Relaxed crystal structures

Y2RuB6 (Pbam), relaxed in r2SCAN:
{"group": "Pbam", "cell": {"a": 9.147, "b": 11.513, "c": 3.66}, "sites": [["Y", "4g", 0.056, 0.1271, 0], ["Y", "4g", 0.177, 0.414, 0], ["Ru", "4g", 0.1379, 0.6788, 0], ["B", "4h", 0.0157, 0.2871, 0.5], ["B", "4h", 0.0539, 0.5676, 0.5], ["B", "4h", 0.112, 0.969, 0.5], ["B", "4h", 0.1324, 0.8142, 0.5], ["B", "4h", 0.2096, 0.2331, 0.5], ["B", "4h", 0.2471, 0.5802, 0.5]]}

YB4 (P4/mbm), relaxed in r2SCAN:
{"group": "P4/mbm", "cell": {"a": 7.103, "c": 4.018}, "sites": [["Y", "4g", 0.318, 0.818, 0], ["B", "4e", 0, 0, 0.2032], ["B", "4h", 0.0873, 0.5873, 0.5], ["B", "8j", 0.1757, 0.0385, 0.5]]}

Y5Si2B8 (P4/mbm), relaxed in r2SCAN:
{"group": "P4/mbm", "cell": {"a": 7.238, "c": 8.119}, "sites": [["Y", "2a", 0, 0, 0], ["Y", "8k", 0.319, 0.819, 0.2763], ["Si", "4g", 0.1147, 0.6147, 0], ["B", "4e", 0, 0, 0.3391], ["B", "4h", 0.0909, 0.5909, 0.5], ["B", "8j", 0.1718, 0.0392, 0.5]]}

Y2B5 (P21/c), relaxed in r2SCAN:
{"group": "P2_1/c", "cell": {"a": 7.09, "b": 7.105, "c": 7.13, "beta": 103.27}, "sites": [["Y", "4e", 0.2688, 0.3078, 0.8745], ["Y", "4e", 0.2585, 0.8147, 0.7468], ["B", "4e", 0.0036, 0.1733, 0.0395], ["B", "4e", 0.0035, 0.9617, 0.1738], ["B", "4e", -0.0015, 0.0898, 0.5895], ["B", "4e", 0.1859, -0.0018, 0.0408], ["B", "4e", 0.4258, 0.9896, 0.0752]]}

YThB5 (P21/c), relaxed in r2SCAN:
{"group": "P2_1/c", "cell": {"a": 7.18, "b": 7.219, "c": 7.203, "beta": 103.67}, "sites": [["Th", "4e", 0.2829, 0.3102, 0.8803], ["Y", "4e", 0.2504, 0.8152, 0.7466], ["B", "4e", 0.0057, 0.1724, 0.0417], ["B", "4e", 0.0028, 0.9612, 0.1725], ["B", "4e", 1.002, 0.0912, 0.5918], ["B", "4e", 0.1867, 0.9945, 0.0422], ["B", "4e", 0.4289, 0.9815, 0.0805]]}

YThB5 (C2/c), relaxed in r2SCAN:
{"group": "C2/c", "cell": {"a": 14.755, "b": 7.202, "c": 7.252, "beta": 107.84}, "sites": [["Th", "8f", 0.3876, 0.5572, 0.2802], ["Y", "8f", 0.379, 0.0657, 0.3885], ["B", "8f", 0.2503, 0.4233, 0.9608], ["B", "8f", 0.251, 0.2122, 0.8285], ["B", "8f", 0.2504, 0.34, 0.4092], ["B", "8f", 0.3421, 0.2459, 0.0577], ["B", "8f", 0.4622, 0.2526, 0.136]]}

Y5Th3B20 (P1), relaxed in r2SCAN:
{"group": "P1", "cell": {"a": 7.157, "b": 7.191, "c": 7.186, "alpha": 89.75, "beta": 103.65, "gamma": 89.63}, "sites": [["Y", "1a", 0.271, 0.308, 0.875], ["Th", "1a", 0.7194, 0.8161, 0.6184], ["Th", "1a", 0.7188, 0.6941, 0.1192], ["Th", "1a", 0.2855, 0.1925, 0.3798], ["Y", "1a", 0.2539, 0.8167, 0.747], ["Y", "1a", 0.7479, 0.321, 0.7545], ["Y", "1a", 0.7494, 0.1901, 0.2523], ["Y", "1a", 0.2535, 0.6864, 0.2462], ["B", "1a", 0.0071, 0.1765, 0.0399], ["B", "1a", 0.9976, 0.6746, 0.4594], ["B", "1a", 0.9967, 0.8313, 0.9583], ["B", "1a", 0.0086, 0.3297, 0.5422], ["B", "1a", 0.0056, 0.9649, 0.1719], ["B", "1a", 1.0004, 0.4636, 0.3284], ["B", "1a", 0.9993, 0.0434, 0.8266], ["B", "1a", 0.0064, 0.5403, 0.6742], ["B", "1a", 0.0042, 0.094, 0.5909], ["B", "1a", 1.0012, 0.5937, 0.9089], ["B", "1a", 1.0018, 0.9123, 0.4084], ["B", "1a", 0.0038, 0.4118, 0.0914], ["B", "1a", 0.188, 0.999, 0.04], ["B", "1a", 0.8165, 0.4988, 0.4599], ["B", "1a", 0.8145, 0.0102, 0.957], ["B", "1a", 0.1897, 0.5061, 0.545], ["B", "1a", 0.4293, 0.9861, 0.0776], ["B", "1a", 0.5747, 0.4882, 0.424], ["B", "1a", 0.5709, 0.0213, 0.9168], ["B", "1a", 0.4304, 0.5229, 0.5817]]}

YThB5 (P-1), no spin, relaxed in r2SCAN:
{"group": "P-1", "cell": {"a": 7.203, "b": 7.236, "c": 7.223, "alpha": 89.76, "beta": 92.91, "gamma": 100.89}, "sites": [["Y", "2i", 0.2523, 0.3613, 0.826], ["Y", "2i", 0.2551, 0.2397, 0.3292], ["Th", "2i", 0.2751, 0.8655, 0.6995], ["Th", "2i", 0.2755, 0.7431, 0.1999], ["B", "2i", 1.0019, 0.1722, 0.0384], ["B", "2i", 0.9962, 0.3274, 0.5398], ["B", "2i", 0.0012, 0.9605, 0.1727], ["B", "2i", 0.0021, 0.5403, 0.673], ["B", "2i", 1, 0.0916, 0.5915], ["B", "2i", 0.9998, 0.4084, 0.0905], ["B", "2i", 0.1836, 0.0375, 0.0087], ["B", "2i", 0.1832, 0.5298, 0.5086], ["B", "2i", 0.422, 0.075, 0.0109], ["B", "2i", 0.4193, 0.5619, 0.5216]]}

YThB5 (Pnma), relaxed in r2SCAN:
{"group": "Pnma", "cell": {"a": 7.205, "b": 13.971, "c": 7.216}, "sites": [["Th", "8d", 0.9287, 0.1103, 0.3101], ["Y", "8d", 0.8027, 0.1226, 0.8149], ["B", "4c", 0.1546, 0.25, 0.1707], ["B", "4c", 0.2866, 0.25, 0.96], ["B", "4c", 0.706, 0.25, 0.091], ["B", "4c", 0.0741, 0.25, 0.8255], ["B", "4c", 0.943, 0.25, 0.0376], ["B", "4c", 0.5239, 0.25, 0.9091], ["B", "8d", 0.1129, 0.1568, 0.9938], ["B", "8d", 0.097, 0.0356, 0.9821]]}

YThB5 (Pc), relaxed in r2SCAN:
{"group": "Pc", "cell": {"a": 7.193, "b": 7.218, "c": 7.253, "beta": 102.48}, "sites": [["Th", "2a", 0.28, 0.0647, 0.874], ["Th", "2a", 0.2707, 0.5653, 0.7428], ["Y", "2a", 0.7389, 0.4432, 0.1293], ["Y", "2a", 0.7462, 0.9354, 0.2519], ["B", "2a", 0.0025, 0.9239, 0.0372], ["B", "2a", 0.9952, 0.5785, 0.9556], ["B", "2a", -0.0004, 0.7122, 0.1684], ["B", "2a", 0.9936, 0.7894, 0.8235], ["B", "2a", -0.0026, 0.8399, 0.5878], ["B", "2a", -0.0049, 0.6583, 0.4043], ["B", "2a", 0.1857, 0.7507, 0.0352], ["B", "2a", 0.8154, 0.7537, 0.9584], ["B", "2a", 0.4286, 0.7497, 0.0743], ["B", "2a", 0.5793, 0.7657, 0.9247]]}
